Relaxed point defects in GaIn2As3 (Cmc21)

Each is one defect in a periodic cell, named by the atoms that it adds and removes. Nearby atoms may have rearranged, and its site needn't be the most stable one. Unless it was free, the lattice is the bulk crystal's, which may come from another functional.

One interstitial In atom (As24Ga8In17, charge +3), relaxed in r2SCAN+rVV10:
49
Lattice="0 7.2488 -6.88 0 7.2488 6.88 12.5552 0 0" pbc="T T T"
In 2.089 4.795 -4.337
Ga 6.282 4.811 -4.289
In 10.457 4.798 -4.346
In 4.213 8.474 -4.334
In 8.32 8.475 -4.33
Ga 12.544 8.201 -4.241
As 1.937 9.607 -3.55
As 4.264 5.983 -3.514
As 8.28 5.978 -3.504
As 10.595 9.578 -3.539
As 12.552 6.008 -3.329
As 6.266 9.771 -3.339
In 2.168 2.324 -0.988
In 10.409 2.341 -0.989
Ga 6.279 2.465 -0.902
Ga 0.002 6.126 -0.895
In 4.29 6.093 -0.899
In 8.25 6.072 -0.884
In 2.03 9.695 -0.897
Ga 6.282 9.737 -0.888
In 10.51 9.662 -0.888
Ga 12.55 13.245 -0.911
In 4.264 13.278 -0.839
In 8.306 13.286 -0.842
As 4.342 1.267 -0.065
As 8.232 1.281 -0.064
As 1.989 4.871 -0.08
As 10.568 4.884 -0.086
As 4.283 8.57 -0.119
As 8.263 8.551 -0.103
As 2.005 12.188 -0.077
As 10.556 12.163 -0.087
As 0.01 1.092 0.086
As 6.263 4.691 0.101
As 0.007 8.344 0.078
As 6.286 11.941 0.134
In 0.009 3.533 1.306
Ga 6.28 4.717 2.545
Ga 12.55 8.407 2.533
In 4.246 8.52 2.497
In 8.292 8.51 2.515
In 2.246 4.994 2.68
In 10.344 4.964 2.692
As 1.99 9.554 3.304
As 10.556 9.555 3.3
As 8.136 6.037 3.405
As 4.444 6.057 3.409
As 0.01 6.171 3.522
As 6.268 9.818 3.537

One interstitial In atom (As24Ga8In17, charge +1), relaxed in r2SCAN+rVV10:
49
Lattice="0 7.2488 -6.88 0 7.2488 6.88 12.5552 0 0" pbc="T T T"
In 10.588 4.79 -4.359
Ga 6.263 4.715 -4.333
In 2.089 4.872 -4.335
In 8.35 8.208 -4.253
Ga 0.012 8.419 -4.315
In 4.233 8.476 -4.343
As 4.328 5.982 -3.559
As 8.302 5.76 -3.481
As 2.001 9.582 -3.517
As 10.576 9.593 -3.537
As 0.027 6.178 -3.369
As 6.312 9.763 -3.365
In 4.128 6.081 -0.954
In 2.069 2.407 -0.914
In 10.562 2.365 -0.94
Ga 6.259 2.452 -0.899
Ga 0.042 6.119 -0.921
In 8.325 6.085 -0.879
In 10.534 9.647 -0.896
In 2.069 9.676 -0.89
Ga 6.272 9.711 -0.895
In 8.338 13.175 -0.939
In 4.219 13.289 -0.854
Ga 0.035 13.355 -0.831
As 8.274 1.181 -0.11
As 4.29 1.287 -0.086
As 1.963 4.891 -0.088
As 10.626 4.922 -0.084
As 4.295 8.539 -0.1
As 8.275 8.569 -0.083
As 10.606 12.143 -0.102
As 1.998 12.154 -0.069
As 0.036 1.092 0.108
As 6.175 4.755 0.062
As 0.027 8.332 0.08
As 6.265 11.935 0.087
In 8.453 3.618 1.321
In 2.105 4.8 2.527
Ga 0.054 8.43 2.536
In 4.205 8.477 2.523
Ga 6.169 4.83 2.601
In 10.746 4.946 2.642
In 8.343 8.457 2.55
As 8.31 5.937 3.316
As 2.004 9.638 3.343
As 10.604 9.552 3.323
As 4.249 6.01 3.398
As 6.271 9.743 3.522
As 0.186 6.242 3.599

One interstitial In atom (As24Ga8In17, charge +2, atomic moments summing to 0.6 μB), relaxed in r2SCAN+rVV10:
49
Lattice="0 7.2488 -6.88 0 7.2488 6.88 12.5552 0 0" pbc="T T T"
In 10.586 4.785 -4.36
Ga 6.253 4.715 -4.34
In 2.079 4.87 -4.321
Ga 0.007 8.41 -4.321
In 4.226 8.465 -4.345
In 8.327 8.207 -4.242
As 10.558 9.594 -3.556
As 8.295 5.759 -3.498
As 4.329 5.971 -3.545
As 1.993 9.569 -3.514
As 0.009 6.174 -3.352
As 6.301 9.768 -3.366
In 10.59 2.354 -0.964
In 2.074 2.403 -0.916
Ga 6.242 2.439 -0.921
Ga 0.052 6.124 -0.906
In 4.136 6.095 -0.942
In 8.332 6.107 -0.906
In 2.07 9.668 -0.893
Ga 6.277 9.72 -0.894
In 10.524 9.658 -0.91
In 8.356 13.172 -0.908
In 4.215 13.287 -0.852
Ga 0.051 13.352 -0.835
As 8.277 1.239 -0.11
As 4.289 1.282 -0.084
As 1.979 4.887 -0.084
As 10.598 4.9 -0.076
As 4.303 8.546 -0.096
As 8.275 8.575 -0.093
As 2.002 12.144 -0.059
As 10.621 12.151 -0.102
As 0.046 1.087 0.108
As 6.222 4.728 0.071
As 0.018 8.337 0.074
As 6.27 11.948 0.084
In 8.464 3.625 1.329
In 2.102 4.784 2.53
Ga 0.052 8.435 2.527
In 4.201 8.48 2.525
In 8.343 8.457 2.533
Ga 6.158 4.833 2.624
In 10.751 4.956 2.658
As 8.301 5.941 3.331
As 10.598 9.546 3.311
As 1.999 9.632 3.347
As 4.238 6.012 3.398
As 6.276 9.739 3.51
As 0.194 6.247 3.591

In in place of one As atom (As23Ga8In17, charge -2), loosely relaxed in r2SCAN+rVV10:
48
Lattice="0 7.2488 -6.88 0 7.2488 6.88 12.5552 0 0" pbc="T T T"
In 2.024 4.861 -4.359
In 10.535 4.859 -4.354
In 4.187 8.486 -4.365
In 8.363 8.485 -4.36
Ga 6.278 4.784 -4.333
Ga 12.544 8.381 -4.215
As 4.293 5.976 -3.556
As 8.266 5.974 -3.55
As 1.989 9.577 -3.428
As 10.555 9.584 -3.418
As 6.274 9.788 -3.376
As 0.002 6.14 -3.24
Ga 0.005 13.304 -0.965
In 2.003 2.444 -0.918
In 10.563 2.442 -0.929
In 4.254 6.055 -0.924
In 8.295 6.052 -0.917
Ga 6.279 9.78 -0.908
In 4.191 13.314 -0.868
In 8.374 13.319 -0.865
Ga 6.279 2.435 -0.849
Ga 12.551 6.066 -0.791
In 2.122 9.62 -0.819
In 10.429 9.626 -0.805
As 4.275 1.323 -0.115
As 8.289 1.331 -0.109
As 10.502 4.946 -0.094
As 2.051 4.954 -0.092
As 4.372 8.522 -0.073
As 8.183 8.52 -0.064
As 1.988 12.108 -0.105
As 10.576 12.112 -0.101
As 6.272 4.698 0.085
As 0 8.34 0.095
As 6.284 12.009 0.078
In 0.005 1.028 0.169
In 2.074 4.788 2.526
In 10.48 4.789 2.525
Ga 6.277 4.798 2.563
Ga 0.001 8.387 2.559
In 4.232 8.469 2.553
In 8.319 8.469 2.56
As 2.002 9.608 3.309
As 10.556 9.604 3.3
As 4.287 5.969 3.368
As 8.268 5.968 3.373
As 0 6.1 3.453
As 6.275 9.802 3.55

In in place of one As atom (As23Ga8In17, charge -1, atomic moments summing to 0.6 μB), loosely relaxed in r2SCAN+rVV10:
48
Lattice="0 7.2488 -6.88 0 7.2488 6.88 12.5552 0 0" pbc="T T T"
Ga 6.279 4.783 -4.328
In 2.03 4.887 -4.326
In 10.532 4.885 -4.33
In 4.204 8.492 -4.343
In 8.357 8.487 -4.34
Ga 0.002 8.402 -4.178
As 4.3 5.985 -3.544
As 8.263 5.977 -3.54
As 2 9.6 -3.421
As 10.556 9.599 -3.423
As 6.281 9.795 -3.362
As 0.002 6.155 -3.23
Ga 12.513 13.263 -1.055
In 10.487 2.341 -0.97
In 2.078 2.382 -0.939
Ga 6.277 2.468 -0.866
In 8.34 6.015 -0.908
In 4.233 6.054 -0.911
Ga 6.281 9.732 -0.897
In 4.216 13.304 -0.874
In 8.326 13.305 -0.875
Ga 0.005 6.048 -0.789
In 10.448 9.646 -0.816
In 2.089 9.679 -0.815
As 4.323 1.304 -0.094
As 8.242 1.307 -0.091
As 2.036 4.903 -0.092
As 10.549 4.862 -0.098
As 4.325 8.538 -0.077
As 8.222 8.505 -0.075
As 1.955 12.203 -0.081
As 10.563 12.159 -0.087
As 6.275 4.719 0.086
As 0 8.341 0.091
As 6.274 11.965 0.087
In 0.021 1.038 0.191
In 2.097 4.799 2.527
In 10.464 4.795 2.523
Ga 0.003 8.425 2.548
In 4.234 8.473 2.546
In 8.312 8.466 2.546
Ga 6.279 4.795 2.561
As 2.008 9.623 3.3
As 10.548 9.615 3.28
As 4.298 5.978 3.368
As 8.262 5.973 3.367
As 0 6.124 3.408
As 6.277 9.802 3.544

As in place of one Ga atom (As49Ga15In32, charge +2), relaxed in r2SCAN+rVV10:
96
Lattice="12.5552 -7.2488 0 -12.5552 -7.2488 0 0 -7.2488 -13.7599" pbc="T T T"
As 0.001 -20.66 -13.698
As -6.272 -17.047 -13.671
As 6.273 -17.047 -13.671
As 0.001 -13.422 -13.67
In -2.03 -16.824 -11.247
In 2.032 -16.824 -11.247
In -8.296 -13.32 -11.248
In -4.221 -13.268 -11.208
Ga 0 -13.306 -11.211
In 4.221 -13.267 -11.207
In 8.295 -13.321 -11.249
Ga -6.293 -9.712 -11.213
In -2.125 -9.658 -11.249
In 2.126 -9.658 -11.249
Ga 6.293 -9.712 -11.213
As 0 -6.072 -11.195
As -4.283 -15.784 -10.393
As 4.286 -15.783 -10.394
As -10.562 -12.131 -10.395
As -1.977 -12.132 -10.396
As 1.979 -12.132 -10.395
As 10.565 -12.132 -10.396
As -4.317 -8.534 -10.384
As 4.319 -8.533 -10.385
As 0.001 -15.546 -10.214
As -6.297 -11.955 -10.227
As 6.299 -11.955 -10.227
As 0.001 -8.353 -10.238
In -4.225 -15.729 -7.759
In 4.228 -15.729 -7.759
In -2.056 -12.117 -7.763
In 2.059 -12.117 -7.763
Ga -6.277 -12.045 -7.76
Ga 6.279 -12.045 -7.759
In -4.224 -8.49 -7.751
In 4.227 -8.491 -7.751
Ga 0.001 -15.669 -7.749
In -10.506 -12.112 -7.693
In 10.51 -12.113 -7.693
Ga 0.001 -8.4 -7.71
As -1.982 -16.847 -6.966
As 1.984 -16.846 -6.967
As -8.256 -13.235 -6.974
As -4.297 -13.227 -6.965
As 4.299 -13.228 -6.964
As 8.258 -13.235 -6.974
As -1.98 -9.611 -6.976
As 1.981 -9.61 -6.977
As 0.001 -13.425 -6.778
As -6.28 -9.804 -6.788
As 6.283 -9.804 -6.788
As 0.001 -6.172 -6.75
In -4.228 -13.26 -4.329
Ga 0 -13.324 -4.315
In 4.227 -13.26 -4.328
Ga -6.274 -9.703 -4.323
Ga 6.273 -9.703 -4.323
In -10.498 -9.635 -4.321
In -2.059 -9.632 -4.331
In 2.058 -9.633 -4.331
In 10.497 -9.635 -4.321
Ga 0 -6.069 -4.278
In -4.224 -6.013 -4.331
In 4.223 -6.013 -4.331
As -1.979 -12.141 -3.522
As 1.979 -12.141 -3.52
As -8.254 -8.515 -3.54
As -4.295 -8.515 -3.532
As 4.297 -8.515 -3.532
As 8.256 -8.515 -3.54
As -1.988 -4.887 -3.523
As 1.989 -4.886 -3.523
As 0 -8.327 -3.354
As 0 -15.56 -3.327
As -6.279 -11.945 -3.346
As 6.279 -11.945 -3.346
In -2.122 -12.064 -0.896
In 2.124 -12.064 -0.895
In -8.318 -8.493 -0.917
In -4.233 -8.47 -0.904
In 4.236 -8.47 -0.904
In 8.32 -8.494 -0.917
Ga 0.001 -8.41 -0.895
In -2.062 -4.879 -0.895
In 2.064 -4.879 -0.895
Ga -6.262 -4.791 -0.884
Ga 6.263 -4.791 -0.885
Ga 0.001 -1.236 -0.86
As -1.983 -9.584 -0.097
As 1.984 -9.583 -0.097
As -8.242 -5.995 -0.099
As -4.297 -5.983 -0.073
As 4.298 -5.983 -0.073
As 8.243 -5.995 -0.1
As -2.004 -2.369 -0.097
As 2.005 -2.369 -0.097

As in place of one In atom (As49Ga16In31, charge +2), relaxed in r2SCAN+rVV10:
96
Lattice="12.5552 -7.2488 0 -12.5552 -7.2488 0 0 -7.2488 -13.7599" pbc="T T T"
As -0.02 -20.693 -13.685
As -6.256 -17.054 -13.679
As 6.278 -17.025 -13.68
As -0.007 -13.433 -13.663
As -8.271 -13.243 -13.718
In -2.036 -16.904 -11.225
In 2.102 -16.853 -11.241
As -8.338 -13.271 -11.209
In -4.208 -13.316 -11.243
Ga 0.001 -13.323 -11.202
In 8.345 -13.26 -11.198
In 4.229 -13.237 -11.225
Ga -6.334 -9.679 -11.239
In -2.084 -9.648 -11.222
In 2.012 -9.618 -11.239
Ga 6.322 -9.648 -11.237
Ga 0.029 -6.144 -11.239
As -4.263 -15.779 -10.377
As 4.297 -15.731 -10.383
As -10.452 -12.194 -10.435
As 10.638 -12.156 -10.396
As -2.004 -12.149 -10.394
As 1.995 -12.117 -10.401
As -4.33 -8.552 -10.383
As 4.293 -8.403 -10.422
As -6.375 -12.009 -10.28
As 0.021 -15.594 -10.22
As 6.265 -11.895 -10.224
As -0.024 -8.346 -10.209
In -2.052 -12.113 -7.758
In 2.054 -12.122 -7.766
In 10.496 -12.113 -7.76
Ga 6.274 -12.049 -7.757
In -4.218 -15.744 -7.739
Ga 0.001 -15.678 -7.749
In 4.22 -15.737 -7.747
In -10.472 -12.131 -7.726
Ga -6.321 -12.076 -7.734
In -4.222 -8.489 -7.745
In 4.219 -8.469 -7.714
Ga -0.001 -8.431 -7.74
As -1.979 -16.863 -6.961
As 1.984 -16.867 -6.969
As -4.307 -13.23 -6.993
As 4.294 -13.234 -6.962
As 8.253 -13.23 -6.958
As -1.983 -9.614 -6.959
As 1.982 -9.621 -6.967
As -8.266 -13.243 -6.907
As 0.002 -13.43 -6.775
As -6.285 -9.815 -6.789
As 6.274 -9.81 -6.775
As 0 -6.179 -6.795
In -4.231 -13.261 -4.348
Ga 0.001 -13.327 -4.303
In 4.218 -13.258 -4.335
Ga -6.288 -9.703 -4.306
Ga 6.267 -9.705 -4.294
In -10.497 -9.638 -4.321
In -2.054 -9.644 -4.328
In 2.051 -9.645 -4.321
In 10.492 -9.644 -4.331
Ga -0.001 -6.077 -4.321
In -4.237 -6.009 -4.314
In 4.217 -6.007 -4.266
As -1.99 -12.147 -3.535
As 1.993 -12.148 -3.495
As -8.264 -8.497 -3.498
As -4.295 -8.519 -3.549
As 4.285 -8.519 -3.53
As 8.256 -8.514 -3.538
As -1.988 -4.896 -3.535
As 1.972 -4.886 -3.519
As -0.006 -15.581 -3.358
As -0.002 -8.325 -3.352
As 6.253 -11.959 -3.298
As -6.269 -11.946 -3.336
In -2.076 -12.11 -0.906
In 2.012 -12.092 -0.859
In -8.34 -8.539 -0.859
In -4.21 -8.496 -0.927
In 4.217 -8.481 -0.909
In 8.35 -8.477 -0.91
Ga -0.014 -8.421 -0.89
In -2.043 -4.859 -0.908
In 2.049 -4.884 -0.891
Ga 6.283 -4.815 -0.876
Ga -0.009 -1.189 -0.902
Ga -6.243 -4.783 -0.82
As -1.984 -9.615 -0.092
As 1.98 -9.595 -0.094
As -4.277 -6 -0.097
As 4.294 -5.987 -0.091
As 8.261 -5.99 -0.069
As -1.987 -2.366 -0.089
As 1.964 -2.376 -0.095

Ga in place of one As atom (As47Ga17In32, charge -2), relaxed in r2SCAN+rVV10:
96
Lattice="12.5552 -7.2488 0 -12.5552 -7.2488 0 0 -7.2488 -13.7599" pbc="T T T"
As -6.292 -17.053 -13.673
As 6.292 -17.053 -13.673
As 0 -13.437 -13.671
Ga -0.002 -20.723 -13.612
Ga -0.004 -6.097 -11.251
In -2.058 -16.923 -11.236
In 2.053 -16.924 -11.236
In -8.361 -13.251 -11.243
In -4.223 -13.269 -11.209
Ga -0.002 -13.337 -11.203
In 4.216 -13.269 -11.209
In 8.355 -13.251 -11.244
Ga -6.272 -9.706 -11.206
Ga 6.268 -9.706 -11.206
In -2.032 -9.632 -11.235
In 2.027 -9.632 -11.236
As -4.294 -15.777 -10.415
As 4.29 -15.777 -10.416
As -10.586 -12.154 -10.368
As 10.581 -12.155 -10.368
As -1.983 -12.14 -10.405
As 1.978 -12.139 -10.404
As -4.286 -8.513 -10.422
As 4.282 -8.514 -10.422
As -0.002 -15.592 -10.24
As -6.288 -11.958 -10.233
As 6.282 -11.958 -10.233
As -0.002 -8.321 -10.189
In -4.22 -15.743 -7.786
Ga -0.001 -15.679 -7.769
In 4.219 -15.744 -7.786
In -10.485 -12.109 -7.765
Ga -6.279 -12.057 -7.766
In -2.056 -12.114 -7.771
In 2.055 -12.113 -7.771
Ga 6.277 -12.057 -7.766
In 10.482 -12.109 -7.765
In -4.216 -8.489 -7.79
In 4.214 -8.49 -7.79
Ga -0.001 -8.445 -7.754
As -1.987 -16.859 -6.959
As 1.984 -16.859 -6.96
As -8.254 -13.246 -6.952
As -4.299 -13.244 -6.971
As 4.296 -13.244 -6.971
As 8.251 -13.245 -6.952
As -1.99 -9.612 -6.952
As 1.987 -9.611 -6.952
As -0.001 -13.432 -6.792
As -6.276 -9.805 -6.796
As 6.274 -9.804 -6.796
As -0.002 -6.184 -6.789
In -4.209 -13.262 -4.33
Ga -0.002 -13.324 -4.311
In 4.204 -13.262 -4.33
Ga -6.287 -9.701 -4.321
In -2.064 -9.66 -4.323
In 2.06 -9.661 -4.322
Ga 6.284 -9.701 -4.321
In -10.506 -9.637 -4.328
In 10.502 -9.636 -4.328
Ga -0.002 -6.093 -4.324
In -4.227 -6.024 -4.32
In 4.222 -6.024 -4.321
As -1.994 -12.141 -3.519
As 1.991 -12.141 -3.518
As -8.263 -8.517 -3.51
As -4.302 -8.525 -3.516
As 4.3 -8.526 -3.516
As 8.262 -8.517 -3.51
As -1.983 -4.9 -3.525
As 1.98 -4.9 -3.525
As -0.001 -15.589 -3.357
As -6.279 -11.951 -3.345
As 6.275 -11.95 -3.345
As -0.001 -8.337 -3.338
In -8.359 -8.467 -0.858
In -4.223 -8.494 -0.874
In 4.222 -8.496 -0.874
In 8.36 -8.467 -0.857
Ga 0 -8.444 -0.855
In -2.065 -4.879 -0.88
In 2.066 -4.88 -0.881
Ga -6.259 -4.808 -0.869
Ga 6.257 -4.809 -0.869
Ga 0.001 -1.101 -0.872
In -1.949 -12.185 -0.844
In 1.948 -12.187 -0.843
As -2.003 -9.622 -0.107
As 2 -9.625 -0.108
As -4.291 -5.998 -0.081
As 4.288 -6.001 -0.081
As -8.249 -5.948 -0.11
As 8.246 -5.948 -0.112
As -1.966 -2.392 -0.109
As 1.967 -2.393 -0.109
